Relaxed surfaces of CsSc5Hf2Te12 (P-3)

Miller indices refer to the conventional cell with roughly a = 7.0 Å, c = 16.3 Å. A slab's termination, or an adsorbate's site, needn't be the most stable one. Unless it was free, the lattice is the bulk crystal's, which may come from another functional.

A (0001) slab (2 Cs, 4 Hf, 10 Sc and 24 Te atoms), relaxed in r2SCAN+rVV10:
40
Lattice="7.0923 0 0 0 12.2841 0 0 0 32.5061" pbc="T T F"
Cs 7.086 12.28 8.466
Te 2.338 4.058 11.149
Te 5.883 2.107 11.191
Te 5.968 6.132 11.153
Te 2.352 8.241 11.153
Te 5.862 10.184 11.194
Te 2.427 12.274 11.19
Sc 3.56 6.137 12.718
Sc 7.079 0.005 12.78
Hf 0.03 4.135 12.784
Hf 3.516 10.195 12.825
Sc 3.528 2.071 12.877
Sc 0.018 8.168 12.853
Te 1.145 2.072 14.572
Te 4.775 4.117 14.557
Te 1.197 6.109 14.57
Te 4.713 8.205 14.567
Te 1.2 10.243 14.581
Te 4.71 12.251 14.566
Sc 3.569 6.126 16.241
Sc 7.069 0.016 16.265
Te 2.349 0.034 17.936
Te 5.864 2.026 17.949
Te 2.401 4.07 17.934
Te 5.929 6.175 17.94
Te 2.346 8.184 17.925
Te 5.925 10.221 17.939
Sc 0.018 4.071 19.629
Hf 3.516 2.007 19.722
Sc 3.559 6.137 19.726
Hf 0.03 8.231 19.681
Sc 3.528 10.259 19.653
Sc 7.078 0.005 19.788
Te 4.756 4.035 21.315
Te 1.12 6.152 21.316
Te 4.776 8.243 21.312
Te 4.671 0.01 21.353
Te 1.208 2.085 21.357
Te 1.194 10.185 21.354
Cs 3.553 6.146 24.04

A (11-22) slab (4 Cs, 8 Hf, 20 Sc and 48 Te atoms), relaxed in r2SCAN+rVV10 with the first 22 atoms held:
80
Lattice="12.2841 0 0 0 17.6167 0 0 0 29.6939" pbc="T T F"
Sc 6.142 4.283 13.224
Cs 0 13.091 13.224
Te 4.046 16.757 14.152
Te 8.247 16.763 14.167
Te 12.275 16.797 14.243
Sc 6.142 1.075 14.635
Hf 10.237 1.126 14.612
Sc 2.047 1.183 14.587
Te 2.033 6.764 14.682
Te 6.176 6.777 14.713
Te 10.217 6.787 14.735
Te 4.109 3.23 15.012
Te 8.209 3.206 14.959
Te 12.251 3.216 14.981
Sc 4.095 8.81 15.107
Sc 0 8.918 15.059
Hf 8.189 8.867 15.082
Te 6.151 10.813 15.451
Te 10.179 10.847 15.527
Te 2.096 10.853 15.542
Sc 0 5.71 16.47
Cs 6.142 14.519 16.47
Te 6.247 4.235 7.743
Te 1.944 4.069 8.188
Te 10.311 4.072 8.236
Sc 4.186 5.833 8.792
Sc 0.004 6.138 8.777
Hf 8.139 5.855 8.873
Te 10.107 7.975 8.949
Te 2.185 7.981 9.027
Te 6.185 7.975 9.003
Sc 0.027 3.113 10.048
Cs 6.235 12.09 10.18
Te 6.083 15.941 10.162
Te 2.098 15.464 10.67
Te 10.198 15.455 10.666
Hf 4.027 17.262 11.444
Sc 8.243 17.299 11.382
Sc 12.25 17.149 11.462
Te 2.046 1.738 11.586
Te 8.228 5.347 11.579
Te 4.069 5.391 11.58
Te 0.03 5.467 11.597
Te 6.101 1.804 11.75
Te 10.286 1.773 11.677
Hf 2.08 7.541 11.826
Sc 6.138 7.541 11.819
Sc 10.237 7.509 11.834
Te 0.026 9.45 12.196
Te 4.066 9.499 12.306
Te 8.221 9.495 12.322
Te 2.076 0.494 17.388
Te 10.205 0.499 17.372
Te 6.116 0.543 17.498
Sc 0.004 2.452 17.875
Hf 4.062 2.452 17.868
Sc 8.189 2.484 17.86
Te 0.041 8.189 17.944
Te 8.14 8.22 18.017
Te 6.112 4.527 18.097
Te 2.073 4.602 18.114
Te 10.198 4.647 18.115
Te 4.096 8.255 18.108
Hf 2.115 10.348 18.249
Sc 6.176 10.461 18.232
Sc 10.183 10.311 18.312
Te 4.044 12.146 19.024
Te 8.228 12.155 19.028
Te 0.059 11.669 19.532
Cs 12.191 15.52 19.514
Sc 6.115 6.88 19.646
Te 3.957 2.012 20.667
Te 8.319 2.019 20.744
Te 12.241 2.018 20.691
Hf 10.287 4.139 20.821
Sc 6.138 3.855 20.917
Sc 1.956 4.161 20.902
Te 4.198 5.924 21.506
Te 8.116 5.921 21.458
Te 12.179 5.758 21.951

A (2-1-11) slab (3 Cs, 6 Hf, 15 Sc and 36 Te atoms), relaxed in r2SCAN+rVV10 with the first 21 atoms held:
60
Lattice="12.2841 0 0 6.1421 16.5114 0 0 0 27.8732" pbc="T T F"
Cs 12.284 6.352 12.205
Te 6.151 3.199 12.659
Te 10.179 3.181 12.741
Te 2.096 3.177 12.756
Te 6.176 16.124 13.147
Te 14.318 16.131 13.114
Sc 12.284 10.804 13.184
Hf 4.095 10.858 13.196
Sc 8.189 10.92 13.209
Te 10.217 16.119 13.17
Sc 12.284 14.227 13.937
Sc 10.237 1.022 14.664
Hf 2.047 1.083 14.677
Sc 6.142 1.138 14.689
Te 6.109 12.329 14.726
Te 14.351 12.334 14.703
Te 10.251 12.322 14.759
Te 4.046 8.764 15.117
Te 8.247 8.761 15.132
Te 12.275 8.743 15.214
Cs 6.142 5.59 15.668
Te 4.085 10.775 8.033
Te 12.222 11.051 8.009
Te 8.208 10.619 8.092
Cs 5.984 7.551 8.33
Te 6.234 1.225 9.364
Te 1.944 0.52 9.649
Te 10.276 0.529 9.686
Sc 6.121 11.436 9.802
Hf 10.202 11.473 9.792
Sc 14.343 11.589 9.757
Sc 6.153 15.123 10.561
Te 8.197 13.143 11.138
Sc 4.134 1.63 11.235
Hf 8.163 1.65 11.271
Te 12.22 13.077 11.29
Te 16.412 13.119 11.268
Sc 12.298 1.791 11.356
Te 10.194 9.441 11.66
Te 14.387 9.487 11.676
Te 6.132 9.426 11.794
Te 12.279 2.475 16.081
Te 8.108 15.247 16.159
Te 8.204 2.416 16.255
Te 4.022 2.236 16.372
Sc 6.133 10.181 16.522
Hf 10.316 10.291 16.59
Te 16.326 15.232 16.623
Te 12.343 15.251 16.557
Sc 14.314 10.328 16.676
Sc 6.364 13.413 17.621
Sc 12.109 0.348 17.965
Sc 10.087 16.354 18.028
Hf 8.191 0.343 18.103
Te 8.187 11.288 18.225
Te 16.513 11.483 18.209
Te 12.222 11.001 18.422
Te 7.684 15.296 19.601
Te 6 0.648 19.761
Te 10.168 1.199 19.764

A (12-33) slab (5 Cs, 10 Hf, 25 Sc and 60 Te atoms), relaxed in r2SCAN+rVV10 with the first 39 atoms held:
100
Lattice="17.6167 0 0 1.4276 18.71 0 0 0 26.9827" pbc="T T F"
Te 15.336 11.315 11.561
Te 5.35 13.45 11.74
Sc 17.264 13.469 11.657
Te 1.802 15.537 11.676
Sc 7.382 15.567 11.767
Te 9.425 17.611 11.848
Te 15.369 7.361 12.336
Hf 17.315 9.432 12.346
Te 1.779 11.49 12.335
Sc 2.855 1.126 12.399
Te 5.359 9.473 12.463
Hf 7.44 11.53 12.452
Te 9.385 13.602 12.462
Te 15.329 3.351 12.95
Sc 17.372 5.395 13.031
Te 5.336 5.426 13.122
Te 1.789 7.513 13.058
Sc 7.49 7.494 13.141
Te 9.419 9.648 13.237
Cs 13.091 13.787 13.465
Te 16.763 17.927 13.693
Sc 17.264 1.371 13.788
Te 1.802 3.439 13.807
Te 5.35 1.352 13.871
Sc 7.382 3.469 13.898
Te 9.425 5.513 13.979
Sc 4.283 7.738 14.53
Te 16.797 13.973 14.467
Hf 18.743 16.045 14.477
Te 3.206 18.102 14.466
Te 9.385 1.504 14.593
Te 6.787 16.085 14.594
Hf 8.867 18.142 14.584
Te 16.757 9.963 15.081
Sc 1.183 12.008 15.162
Te 3.216 14.125 15.189
Te 6.764 12.038 15.253
Sc 8.918 14.106 15.272
Te 10.847 16.26 15.368
Te 5.811 0.256 7.808
Te 4.111 14.832 7.942
Te 14.613 8.776 8.017
Hf 6.085 16.653 8.583
Te 4.063 10.912 8.717
Te 17.924 13.009 8.784
Sc 16.359 10.63 9.017
Te 8.152 14.962 8.985
Te 4.225 6.659 9.066
Sc 6.068 12.878 9.059
Te 14.793 0.691 9.225
Te 14.167 4.759 9.158
Sc 16.034 6.869 9.579
Te 18.259 8.772 9.714
Sc 5.844 8.879 9.747
Te 8.005 10.888 9.707
Sc 2.77 13.113 10.067
Hf 15.946 3.015 10.286
Te 0.469 4.857 10.252
Te 7.959 6.92 10.349
Cs 11.756 7.733 10.264
Te 3.942 2.818 10.372
Hf 5.852 4.988 10.469
Sc 6.019 0.843 10.588
Te 15.36 15.484 10.854
Sc 17.319 17.444 10.948
Te 0.41 0.906 11.009
Te 7.897 2.985 11.02
Te 5.294 17.449 11.087
Cs 11.612 0.298 11.164
Cs 13.126 8.934 15.156
Te 3.309 10.138 15.799
Te 16.805 5.857 15.97
Te 6.764 7.981 16.007
Sc 8.89 10.16 15.954
Sc 1.127 8.012 16.07
Te 10.816 12.149 16.12
Cs 13.07 1.44 16.388
Hf 1.215 4.001 16.405
Sc 4.883 2.088 16.537
Te 16.864 1.92 16.646
Te 3.234 5.981 16.613
Hf 8.888 6.069 16.611
Te 6.733 4.071 16.778
Sc 5.756 14.407 16.862
Sc 2.651 18.551 17.175
Te 18.156 16.629 17.257
Te 6.499 0.019 17.394
Sc 8.791 1.969 17.373
Te 10.3 8.223 17.509
Te 10.418 4.167 17.925
Sc 2.493 14.637 17.878
Sc 9.912 16.834 17.922
Te 18.054 12.571 17.968
Te 2.674 2.224 18.2
Te 8.246 14.605 18.168
Te 4.506 16.635 18.232
Hf 2.506 10.856 18.31
Te 10.239 0.032 18.804
Te 1.347 8.537 18.964
Te 4.479 12.716 18.978

A (11-20) slab (3 Cs, 6 Hf, 15 Sc and 36 Te atoms), relaxed in r2SCAN+rVV10 with the first 20 atoms held:
60
Lattice="12.2841 0 0 0 16.1261 0 0 0 25.9131" pbc="T T F"
Te 8.176 1.684 11.744
Te 4.046 11.045 11.736
Te 0.033 1.684 11.778
Te 4.075 1.684 11.802
Te 8.247 11.045 11.752
Te 12.275 11.045 11.836
Sc 6.142 0 12.957
Hf 2.047 3.449 12.957
Sc 10.237 3.386 12.957
Sc 6.142 3.504 12.957
Cs 6.142 8.063 12.957
Sc 6.142 12.622 12.957
Sc 2.047 12.74 12.957
Hf 10.237 12.677 12.957
Te 0.009 5.081 14.078
Te 8.209 14.442 14.111
Te 12.251 14.442 14.135
Te 4.037 5.081 14.161
Te 8.238 5.081 14.177
Te 4.109 14.442 14.169
Te 6.232 2.163 7.816
Te 6.093 11.817 7.825
Te 2.083 11.395 7.994
Te 10.231 11.459 7.953
Te 1.952 1.81 8.156
Te 10.298 1.796 8.202
Cs 12.174 8.288 9.097
Sc 0.027 0.153 9.446
Sc 4.181 3.207 9.433
Sc 8.221 12.687 9.421
Hf 8.125 3.215 9.478
Sc 0.006 3.439 9.526
Hf 4.066 12.611 9.46
Sc 12.27 12.55 9.46
Te 6.177 5.058 10.498
Te 10.133 5.078 10.48
Te 2.06 14.495 10.482
Te 2.15 5.054 10.561
Te 6.097 14.466 10.622
Te 10.283 14.488 10.597
Te 2.001 1.638 15.316
Te 6.187 1.66 15.291
Te 10.224 1.631 15.432
Te 2.152 11.048 15.433
Te 6.108 11.068 15.415
Te 10.135 11.072 15.352
Sc 12.279 12.687 16.387
Hf 4.159 12.911 16.436
Sc 4.063 3.439 16.492
Hf 8.218 3.515 16.453
Sc 0.014 3.576 16.453
Sc 8.103 12.919 16.48
Sc 12.257 15.973 16.468
Cs 0.11 7.838 16.816
Te 1.986 14.33 17.711
Te 10.332 14.316 17.757
Te 10.201 4.731 17.919
Te 2.053 4.667 17.96
Te 6.191 4.309 18.088
Te 6.052 13.963 18.097

A (11-21) slab (6 Cs, 12 Hf, 30 Sc and 72 Te atoms), relaxed in r2SCAN+rVV10 with the first 46 atoms held:
120
Lattice="17.6167 0 0 8.5657 23.0267 0 0 0 26.7701" pbc="T T F"
Te 17.029 2.388 11.468
Te 21.311 13.902 11.468
Cs 10.236 2.746 11.653
Cs 14.519 14.259 11.653
Te 3.443 3.103 11.839
Te 7.726 14.616 11.839
Te 4.885 6.941 11.896
Te 6.289 10.731 11.872
Te 9.168 18.455 11.896
Te 10.572 22.245 11.872
Sc 6.063 4.298 12.632
Hf 7.44 8.155 12.644
Sc 10.346 15.811 12.632
Hf 11.723 19.668 12.644
Sc 4.527 0.5 12.658
Sc 8.81 12.014 12.658
Te 14.844 5.339 13.3
Te 16.306 9.277 13.284
Te 19.127 16.852 13.3
Te 20.589 20.79 13.284
Te 13.457 1.557 13.382
Sc 2.855 5.491 13.385
Te 9.87 9.425 13.389
Te 17.74 13.07 13.382
Sc 7.138 17.004 13.385
Te 14.153 20.939 13.389
Te 7.021 1.705 13.486
Te 8.483 5.643 13.47
Te 11.304 13.219 13.486
Te 12.766 17.157 13.47
Hf 15.887 2.828 14.126
Sc 17.264 6.684 14.138
Sc 18.8 10.482 14.112
Hf 20.17 14.341 14.126
Sc 21.547 18.198 14.138
Sc 23.083 21.995 14.112
Te 17.038 0.251 14.898
Te 18.443 4.041 14.874
Te 19.884 7.88 14.931
Te 21.321 11.764 14.898
Te 22.725 15.554 14.874
Te 24.167 19.393 14.931
Cs 13.091 8.237 15.117
Cs 17.374 19.75 15.117
Te 6.299 8.594 15.302
Te 10.582 20.107 15.302
Te 3.76 5.076 7.937
Te 8.037 16.568 7.906
Te 5.016 9.178 8.319
Te 9.287 20.701 8.337
Te 2.131 1.349 8.351
Te 6.375 12.861 8.361
Te 19.981 18.87 9.145
Sc 10.023 18.004 9.247
Hf 4.439 2.826 9.307
Sc 5.785 6.534 9.264
Te 15.514 7.416 9.283
Sc 7.49 10.333 9.29
Hf 8.694 14.297 9.304
Sc 11.756 21.845 9.286
Te 13.708 3.658 9.541
Te 16.514 11.331 9.592
Te 17.902 15.284 9.651
Te 20.694 22.83 9.668
Te 5.623 0.212 9.919
Te 6.999 3.93 9.901
Sc 4.435 11.448 9.928
Te 9.891 11.743 9.922
Te 11.258 15.451 9.896
Sc 8.733 23.001 9.917
Te 8.378 7.696 9.992
Te 12.651 19.199 9.956
Cs 16.482 19.896 10.149
Sc 14.312 1.267 10.724
Sc 15.869 5.016 10.665
Hf 17.265 8.936 10.719
Sc 18.598 12.807 10.739
Sc 20.172 16.489 10.683
Hf 21.584 20.458 10.725
Te 19.882 10.109 11.287
Te 24.171 21.618 11.274
Te 18.493 6.292 11.462
Te 22.778 17.817 11.472
Te 4.832 4.679 15.298
Te 9.117 16.204 15.308
Te 3.439 0.877 15.496
Te 7.728 12.387 15.483
Hf 6.026 2.038 16.045
Sc 9.012 9.688 16.031
Sc 13.298 21.229 16.046
Sc 7.438 6.006 16.087
Hf 10.345 13.559 16.051
Sc 11.741 17.48 16.105
Cs 11.128 2.6 16.621
Te 14.96 3.297 16.814
Te 17.72 10.753 16.848
Sc 5.559 11.048 16.842
Te 19.232 14.799 16.779
Te 16.352 7.044 16.874
Te 20.611 18.566 16.869
Te 21.987 22.284 16.852
Sc 9.826 22.521 16.854
Te 9.708 7.211 17.119
Te 15.482 22.692 17.103
Te 11.096 11.164 17.178
Te 13.902 18.838 17.229
Sc 15.854 0.65 17.485
Sc 17.588 4.491 17.523
Hf 18.916 8.199 17.466
Sc 20.12 12.162 17.48
Te 12.096 15.079 17.487
Sc 21.825 15.962 17.507
Hf 23.171 19.67 17.464
Te 7.629 3.625 17.625
Te 0.706 1.795 18.434
Te 3.619 9.634 18.409
Te 25.479 21.147 18.419
Te 4.977 13.318 18.451
Te 23.85 17.42 18.833
Te 19.573 5.928 18.864

A (21-33) slab (5 Cs, 10 Hf, 25 Sc and 60 Te atoms), relaxed in r2SCAN+rVV10 with the first 35 atoms held:
100
Lattice="17.6167 0 0 -1.4276 18.71 0 0 0 26.5511" pbc="T T F"
Cs 7.381 0.563 11.465
Te 13.685 10.888 11.749
Te 9.619 15.127 11.678
Sc 11.554 12.979 11.789
Hf 1.729 10.886 11.874
Te -0.361 12.933 11.86
Te 3.709 8.849 11.967
Te 11.087 0.395 12.471
Sc 16.189 6.612 12.531
Te 13.708 14.917 12.513
Te -0.375 17.018 12.548
Sc 11.662 17.02 12.452
Te 3.675 12.829 12.591
Sc 1.672 14.914 12.609
Te 11.053 4.376 13.094
Te 15.122 0.291 13.201
Hf 13.032 2.339 13.188
Sc 3.208 0.245 13.273
Te 1.076 2.337 13.312
Te 3.715 16.807 13.384
Cs 7.381 12.661 13.596
Te 11.047 8.515 13.809
Te 15.113 4.276 13.881
Sc 12.982 6.367 13.92
Hf 3.157 4.273 14.005
Te 1.067 6.321 13.992
Te 5.136 2.236 14.099
Te 15.136 8.305 14.644
Sc 13.09 10.408 14.584
Te 11.087 12.493 14.602
Sc 0 0 14.662
Te 5.102 6.217 14.722
Sc 3.1 8.302 14.74
Te 1.053 10.405 14.68
Te 11.053 16.474 15.225
Te 8.613 13.627 7.653
Te 1.945 7.438 8.215
Te 12.085 9.51 8.171
Te 16.012 11.665 8.152
Te 8.522 17.68 8.43
Sc 10.449 11.669 8.475
Sc 0.374 9.636 8.629
Te 0.117 0.938 8.899
Te 12.351 13.67 8.915
Te 15.96 15.571 8.919
Hf 10.076 15.497 8.997
Te 9.913 3.017 9.138
Te 2.398 11.471 9.142
Cs 5.871 7.273 9.2
Sc 0.358 13.498 9.165
Te 12.273 17.485 9.524
Sc 11.564 0.89 9.695
Te 2.319 15.533 9.786
Hf 0.238 17.402 9.93
Te 9.622 6.969 10.281
Sc 14.802 13.19 10.327
Te 3.608 0.745 10.41
Sc 15.403 0.707 10.406
Te 13.73 2.873 10.356
Sc 11.482 4.928 10.396
Te 17.209 4.914 10.476
Sc 1.572 2.857 10.609
Hf 11.547 8.895 10.853
Sc 1.725 6.857 10.99
Te 9.566 11.008 11.024
Te 13.656 6.875 11.052
Te 3.673 4.697 11.166
Te -0.401 9.005 11.237
Te 15.172 12.391 15.345
Sc 3.265 12.453 15.501
Hf 13.061 14.445 15.475
Te 5.148 10.192 15.614
Te 1.045 14.408 15.58
Te 12.571 1.911 15.984
Hf 3.174 16.35 16.047
Te 15.064 16.452 16.017
Sc 13.05 18.449 15.975
Te 1.044 18.415 16.058
Cs 7.744 18.689 16.107
Te 5.103 14.398 16.342
Cs 8.649 6.761 16.466
Sc 14.68 3.902 16.628
Te 2.402 3.783 16.735
Te 16.46 1.605 16.78
Sc 4.53 1.854 16.829
Te 12.526 5.851 16.763
Sc 0.076 11.817 16.826
Hf 14.565 7.778 17.274
Te 2.127 7.625 17.403
Te 12.334 9.63 17.393
Sc 4.451 5.708 17.466
Te 4.391 18.152 17.736
Te 6.32 3.691 17.924
Sc 14.111 11.655 17.868
Te 16.253 5.774 18.036
Hf 3.982 9.467 17.988
Te 12.72 14.007 18.185
Te 2.475 11.827 18.373
Te 16.267 9.938 18.473
Te 5.796 7.796 19.085
